Relaxed structures from a DFT study of Si on Ga's site at the coherent twin boundary on (111) in GaAs (F-43m); a rotation twin

They can include metastable forms, forms that only their symmetry keeps from distorting, and reference structures, such as a clean host or a free molecule. Many lattices were held, and may come from another functional. Learned potentials proposed many of the starting structures, and made any amorphous part.

A periodic cell with the fault and a point defect at one site (120 As, 119 Ga and 1 Si atoms, charge +1), relaxed in r2SCAN:
240
Lattice="12.0318 -6.9465 0 0 13.8931 0 0 0 32.7749" pbc="T T T"
As 10.023 -3.474 2.438
As 4.009 -0.001 2.438
As 8.019 -0.001 2.445
As 12.029 -0.003 2.44
As 2.004 3.472 2.438
As 6.015 3.472 2.44
As 10.024 3.471 2.438
As 4.008 6.945 2.445
As 8.018 6.946 2.438
As 12.029 6.945 2.438
As 2.003 10.417 2.438
As 6.012 10.419 2.44
Ga 12.03 -4.631 3.248
Ga 10.024 5.787 3.248
Ga 2.004 12.733 3.248
Ga 6.012 -1.16 3.256
Ga 10.026 -1.16 3.256
Ga 4.009 2.315 3.251
Ga 8.019 2.316 3.256
Ga 12.03 2.313 3.252
Ga 2.002 5.786 3.256
Ga 6.015 5.787 3.256
Ga 4.008 9.262 3.256
Ga 8.018 9.261 3.252
As 12.028 -4.633 5.707
As 6.008 -1.16 5.717
As 10.024 -1.163 5.717
As 4.009 2.315 5.711
As 8.019 2.317 5.717
As 12.028 2.311 5.711
As 1.999 5.784 5.717
As 6.016 5.787 5.717
As 10.023 5.787 5.708
As 4.005 9.264 5.717
As 8.015 9.261 5.711
As 2.001 12.734 5.707
Ga 8.015 -2.316 6.531
Ga 12.028 -2.325 6.541
Ga 2.002 1.157 6.519
Ga 6.014 1.157 6.531
Ga 10.023 1.154 6.531
Ga 4.009 4.63 6.531
Ga 8.024 4.633 6.541
Ga 12.028 4.629 6.519
Ga 2.001 8.1 6.531
Ga 6.01 8.104 6.531
Ga 10.022 8.103 6.519
Ga 4 11.58 6.541
As 8.01 -2.315 9.005
As 12.027 -2.33 9.024
As 10.023 1.149 9.006
As 2.01 1.162 8.996
As 6.017 1.16 9.006
As 4.012 4.632 9.006
As 8.029 4.636 9.025
As 12.027 4.618 8.997
As 2 8.096 9.006
As 6.006 8.106 9.006
As 10.012 8.108 8.997
As 3.994 11.582 9.025
Ga 12.027 -4.66 9.806
Ga 6.007 -1.154 9.826
Ga 10.018 -1.166 9.826
Ga 4.015 2.319 9.819
Ga 8.024 2.314 9.826
Ga 12.027 2.302 9.819
Ga 2.004 5.78 9.826
Ga 6.015 5.793 9.826
Ga 10.045 5.801 9.807
Ga 3.998 9.26 9.826
Ga 8.006 9.266 9.819
Ga 1.976 12.747 9.807
As 12.028 -4.687 12.3
As 5.995 -1.152 12.281
As 10.027 -1.176 12.281
As 4.021 2.323 12.275
As 8.032 2.326 12.282
As 12.029 2.299 12.276
As 2 5.77 12.281
As 6.031 5.794 12.282
As 10.073 5.816 12.301
As 3.994 9.273 12.281
As 8.005 9.269 12.276
As 1.953 12.762 12.301
Si 12.029 -6.946 13.101
Ga 9.999 -3.487 13.122
Ga 4.007 0.027 13.122
Ga 8.017 -0.001 13.106
Ga 12.029 -0.015 13.109
Ga 2.026 3.459 13.122
Ga 6.025 3.479 13.109
Ga 10.047 3.458 13.122
Ga 4.008 6.945 13.106
Ga 8.018 6.974 13.122
Ga 1.979 10.404 13.122
Ga 6 10.426 13.109
As 0 0 15.495
As 6.014 -3.472 15.559
As 10.023 -3.463 15.565
As 4.019 -0.003 15.564
As 8.021 0.001 15.557
As 2.007 3.484 15.564
As 6.016 3.474 15.56
As 10.019 3.466 15.565
As 0 6.946 15.559
As 4.011 6.947 15.557
As 8.011 6.944 15.565
As 2.011 10.413 15.565
Ga 10.004 -5.777 16.361
Ga 4.014 -2.318 16.389
Ga 8.012 -2.31 16.386
Ga 10.026 1.148 16.386
Ga 2.026 1.171 16.362
Ga 6.024 1.162 16.386
Ga -0.001 4.637 16.389
Ga 4.018 4.637 16.386
Ga 8.016 4.628 16.389
Ga 2.006 8.095 16.386
Ga 6.006 8.109 16.386
Ga -0.001 11.553 16.362
As 10.039 -5.794 18.814
As 4.014 -2.315 18.836
As 8.024 -2.313 18.834
As 1.996 1.153 18.815
As 6.018 1.158 18.834
As 10.028 1.16 18.834
As 0.002 4.633 18.836
As 4.012 4.633 18.834
As 8.022 4.631 18.836
As 2.009 8.106 18.834
As 6.018 8.104 18.834
As 0.002 11.591 18.814
Ga 8.028 -4.632 19.642
Ga 4.007 2.314 19.642
Ga 0.003 9.268 19.643
Ga 2.008 -1.158 19.65
Ga 6.018 -1.157 19.656
Ga 10.029 -1.155 19.656
Ga 0.001 2.318 19.651
Ga 8.022 2.316 19.657
Ga 2.007 5.791 19.656
Ga 6.016 5.789 19.656
Ga 10.027 5.789 19.651
Ga 4.014 9.263 19.656
As 8.029 -4.632 22.094
As 2.008 -1.156 22.1
As 6.02 -1.156 22.104
As 10.031 -1.156 22.104
As 0.004 2.315 22.1
As 4.01 2.315 22.095
As 8.025 2.317 22.104
As 2.009 5.79 22.104
As 6.019 5.79 22.104
As 10.031 5.791 22.1
As 0.004 9.268 22.095
As 4.015 9.263 22.104
Ga 6.022 -3.474 22.925
Ga 10.031 -3.473 22.926
Ga 0.004 0.001 22.928
Ga 4.013 0.001 22.926
Ga 8.025 0.001 22.929
Ga 2.008 3.474 22.926
Ga 6.016 3.473 22.925
Ga 10.03 3.475 22.927
Ga 4.014 6.948 22.929
Ga 8.025 6.948 22.927
Ga 0.004 6.951 22.925
Ga 2.009 10.422 22.927
As 6.022 -3.473 25.391
As 10.031 -3.473 25.392
As 0.004 0.001 25.393
As 4.015 0.001 25.392
As 8.026 0.001 25.394
As 2.009 3.474 25.392
As 6.019 3.474 25.391
As 10.031 3.475 25.393
As 0.004 6.949 25.391
As 4.015 6.948 25.394
As 8.026 6.948 25.392
As 2.009 10.421 25.392
Ga 8.026 -4.63 26.214
Ga 2.01 -1.156 26.213
Ga 6.02 -1.157 26.213
Ga 10.032 -1.156 26.212
Ga 0.005 2.317 26.213
Ga 4.015 2.317 26.214
Ga 8.025 2.317 26.213
Ga 2.009 5.79 26.213
Ga 6.021 5.789 26.213
Ga 10.031 5.79 26.214
Ga 0.005 9.264 26.214
Ga 4.016 9.264 26.212
As 8.024 -4.631 28.668
As 2.008 -1.157 28.666
As 6.018 -1.157 28.666
As 10.029 -1.158 28.666
As 0.003 2.316 28.666
As 4.013 2.316 28.667
As 8.024 2.316 28.666
As 2.008 5.789 28.666
As 6.019 5.789 28.666
As 10.029 5.789 28.667
As 0.003 9.262 28.668
As 4.013 9.263 28.666
Ga 10.03 -5.788 29.483
Ga 4.014 -2.315 29.483
Ga 8.024 -2.314 29.483
Ga 2.008 1.158 29.483
Ga 6.02 1.158 29.483
Ga 10.029 1.158 29.483
Ga 0.003 4.632 29.483
Ga 4.014 4.632 29.483
Ga 8.024 4.632 29.483
Ga 2.009 8.104 29.483
Ga 6.018 8.105 29.483
Ga 0.003 11.578 29.483
As 10.026 -5.789 31.94
As 4.011 -2.316 31.94
As 8.021 -2.315 31.941
As 2.006 1.157 31.94
As 6.017 1.157 31.941
As 10.026 1.156 31.941
As 0 4.63 31.94
As 4.011 4.631 31.941
As 8.021 4.63 31.94
As 2.006 8.103 31.941
As 6.015 8.104 31.941
As 0 11.577 31.94
Ga 6.016 -3.473 32.756
Ga 10.026 -3.473 32.755
Ga 0 -0.001 32.755
Ga 4.011 0 32.754
Ga 8.022 -0.001 32.759
Ga 2.006 3.473 32.754
Ga 6.017 3.473 32.756
Ga 10.027 3.472 32.755
Ga 0.001 6.946 32.756
Ga 4.011 6.946 32.759
Ga 8.021 6.946 32.755
Ga 2.006 10.419 32.754

A periodic cell with the fault and a point defect at one site (120 As, 119 Ga and 1 Si atoms, charge +1), relaxed in r2SCAN:
240
Lattice="12.0318 -6.9465 0 0 13.8931 0 0 0 32.7749" pbc="T T T"
Ga 10.053 -3.455 0.008
Ga 4.013 -0.025 0.008
Ga 1.983 3.491 0.009
Ga 10.004 3.49 0.009
Ga 8.023 6.922 0.008
Ga 2.032 10.437 0.008
As 6.018 -3.472 2.446
As 0.001 0.001 2.382
As 8.022 0.002 2.443
As 6.016 3.475 2.446
As 4.011 6.949 2.443
As 0 6.95 2.446
As 10.02 -3.464 2.451
As 4.021 0.005 2.451
As 2.013 3.482 2.451
As 10.025 3.466 2.451
As 8.013 6.951 2.451
As 2.009 10.412 2.451
Ga 2.029 -1.168 3.248
Ga 0.001 2.343 3.248
Ga 10.005 5.778 3.248
Ga 8.018 -4.627 3.274
Ga 6.026 -1.16 3.273
Ga 10.027 -1.145 3.272
Ga 4.016 2.321 3.274
Ga 8.014 2.312 3.273
Ga 2.006 5.801 3.272
Ga 6.008 5.787 3.273
Ga 0.001 9.259 3.274
Ga 4.02 9.259 3.273
As 8.019 -4.63 5.719
As 1.994 -1.151 5.699
As 6.015 -1.156 5.719
As 10.024 -1.158 5.718
As -0.001 2.303 5.699
As 4.011 2.316 5.719
As 8.021 2.315 5.718
As 2.006 5.789 5.718
As 6.015 5.79 5.718
As 10.037 5.795 5.699
As -0.001 9.261 5.719
As 4.009 9.261 5.718
Ga 10.025 -5.788 6.541
Ga 4.005 -2.313 6.533
Ga 8.02 -2.315 6.547
Ga 2.006 1.159 6.541
Ga 6.016 1.159 6.547
Ga 10.027 1.157 6.547
Ga 0 4.626 6.532
Ga 4.011 4.632 6.547
Ga 8.025 4.634 6.532
Ga 2.004 8.104 6.547
Ga 6.015 8.106 6.547
Ga -0.001 11.576 6.541
As 8.018 -2.318 9.009
As 12.03 -2.322 8.999
As 2.002 1.155 9.004
As 6.014 1.157 9.009
As 10.025 1.155 9.009
As 4.01 4.629 9.009
As 8.023 4.631 8.999
As 12.03 4.63 9.005
As 2.003 8.102 9.009
As 6.013 8.103 9.009
As 10.025 8.102 9.005
As 4.005 11.578 8.999
Ga 12.029 -4.634 9.828
Ga 6.011 -1.16 9.827
Ga 10.026 -1.162 9.827
Ga 4.008 2.313 9.829
Ga 8.02 2.316 9.827
Ga 12.029 2.314 9.829
Ga 2.002 5.785 9.827
Ga 6.016 5.786 9.827
Ga 10.025 5.787 9.828
Ga 4.007 9.262 9.827
Ga 8.019 9.26 9.829
Ga 2.002 12.734 9.828
As 12.03 -4.635 12.279
As 6.013 -1.162 12.279
As 10.026 -1.162 12.278
As 4.008 2.312 12.28
As 8.019 2.314 12.278
As 12.03 2.313 12.28
As 2.002 5.785 12.278
As 6.015 5.785 12.278
As 10.025 5.785 12.279
As 4.009 9.26 12.279
As 8.02 9.258 12.28
As 2.003 12.732 12.279
Ga 10.025 -3.477 13.098
Ga 4.008 -0.004 13.098
Ga 8.019 -0.004 13.094
Ga 12.03 -0.003 13.098
Ga 2.003 3.47 13.098
Ga 6.013 3.47 13.098
Ga 10.024 3.47 13.098
Ga 4.009 6.943 13.094
Ga 8.019 6.943 13.098
Ga 12.03 6.943 13.098
Ga 2.003 10.416 13.098
Ga 6.014 10.416 13.098
As 10.025 -3.477 15.552
As 4.009 -0.004 15.552
As 8.02 -0.004 15.55
As 2.004 3.47 15.552
As 6.014 3.47 15.553
As 10.025 3.47 15.552
As -0.001 6.943 15.553
As 4.009 6.943 15.55
As 8.02 6.943 15.552
As 2.004 10.416 15.552
As 6.015 10.416 15.553
As -0.001 13.889 15.553
Ga 8.02 -2.319 16.369
Ga 12.03 -2.319 16.369
Ga 2.004 1.154 16.369
Ga 6.015 1.154 16.369
Ga 10.025 1.154 16.369
Ga 4.009 4.628 16.369
Ga 8.019 4.627 16.369
Ga 12.03 4.627 16.369
Ga 2.004 8.101 16.369
Ga 6.014 8.1 16.369
Ga 10.025 8.1 16.369
Ga 4.009 11.574 16.369
As 8.021 -2.317 18.826
As 2.005 1.155 18.826
As 6.016 1.155 18.826
As 10.025 1.156 18.826
As 0 4.629 18.826
As 4.01 4.629 18.826
As 8.021 4.629 18.826
As 2.006 8.102 18.826
As 6.015 8.101 18.826
As 10.026 8.102 18.826
As 0 11.575 18.826
As 4.011 11.575 18.826
Ga 6.015 -1.161 19.642
Ga 10.027 -1.16 19.642
Ga -0.001 2.313 19.641
Ga 4.01 2.313 19.64
Ga 8.019 2.314 19.642
Ga 2.004 5.787 19.642
Ga 6.015 5.785 19.642
Ga 10.026 5.786 19.641
Ga -0.001 9.259 19.64
Ga 4.011 9.26 19.642
Ga 8.02 9.26 19.64
Ga 2.005 12.733 19.641
As 8.022 -4.631 22.098
As 2.007 -1.158 22.098
As 6.017 -1.159 22.1
As 10.029 -1.157 22.1
As 0.001 2.316 22.098
As 4.011 2.315 22.098
As 8.02 2.316 22.1
As 2.005 5.79 22.1
As 6.016 5.787 22.1
As 10.027 5.788 22.098
As 0.001 9.262 22.098
As 4.013 9.263 22.1
Ga 6.019 -3.475 22.923
Ga 10.026 -3.473 22.917
Ga 0 0 22.914
Ga 4.012 0 22.917
Ga 8.022 0 22.918
Ga 2.006 3.473 22.917
Ga 6.014 3.472 22.923
Ga 10.027 3.472 22.917
Ga 0 6.949 22.923
Ga 4.011 6.947 22.918
Ga 8.021 6.947 22.917
Ga 2.006 10.419 22.917
As 6.025 -3.475 25.399
As 10.028 -3.468 25.392
As 0.002 0.003 25.388
As 4.015 0.002 25.392
As 8.023 0.003 25.391
As 2.008 3.478 25.392
As 6.011 3.472 25.399
As 10.026 3.474 25.392
As 4.013 6.949 25.391
As 8.021 6.948 25.392
As 0.002 6.957 25.399
As 2.009 10.42 25.392
Ga 8.032 -4.633 26.217
Ga 2.009 -1.156 26.196
Ga 6.021 -1.157 26.208
Ga 10.029 -1.151 26.208
Ga 0.003 2.32 26.196
Ga 4.005 2.314 26.217
Ga 8.02 2.317 26.208
Ga 2.007 5.795 26.208
Ga 6.015 5.789 26.208
Ga 10.028 5.791 26.196
Ga 0.002 9.274 26.217
Ga 4.017 9.263 26.208
As 8.035 -4.634 28.685
As 2.017 -1.16 28.658
As 6.024 -1.157 28.667
As 10.029 -1.148 28.667
As 0.002 2.329 28.658
As 4.002 2.312 28.685
As 8.018 2.316 28.667
As 2.008 5.798 28.667
As 6.013 5.789 28.667
As 10.02 5.787 28.658
As 0.002 9.278 28.685
As 4.019 9.262 28.667
Ga 10.052 -5.799 29.467
Ga 4.023 -2.318 29.477
Ga 8.031 -2.312 29.485
Ga 1.985 1.148 29.466
Ga 6.015 1.156 29.485
Ga 10.026 1.167 29.485
Ga 0.002 4.646 29.477
Ga 4.007 4.634 29.485
Ga 8.014 4.629 29.477
Ga 2.011 8.114 29.485
Ga 6.022 8.102 29.485
Ga 0.003 11.608 29.466
As 4.026 -2.32 31.936
As 8.037 -2.324 31.942
As 6.001 1.155 31.942
As 10.032 1.179 31.942
As 0.002 4.65 31.935
As 3.999 4.622 31.942
As 8.01 4.626 31.936
As 2.004 8.125 31.942
As 6.035 8.101 31.942
As 10.078 -5.814 31.963
As 1.958 1.132 31.962
As 0.002 11.638 31.963
Ga 6.031 -3.477 32.771
Si 0.001 0.004 32.763
Ga 8.024 0.004 32.767
Ga 6.006 3.469 32.771
Ga 4.013 6.95 32.767
Ga 0.002 6.964 32.771
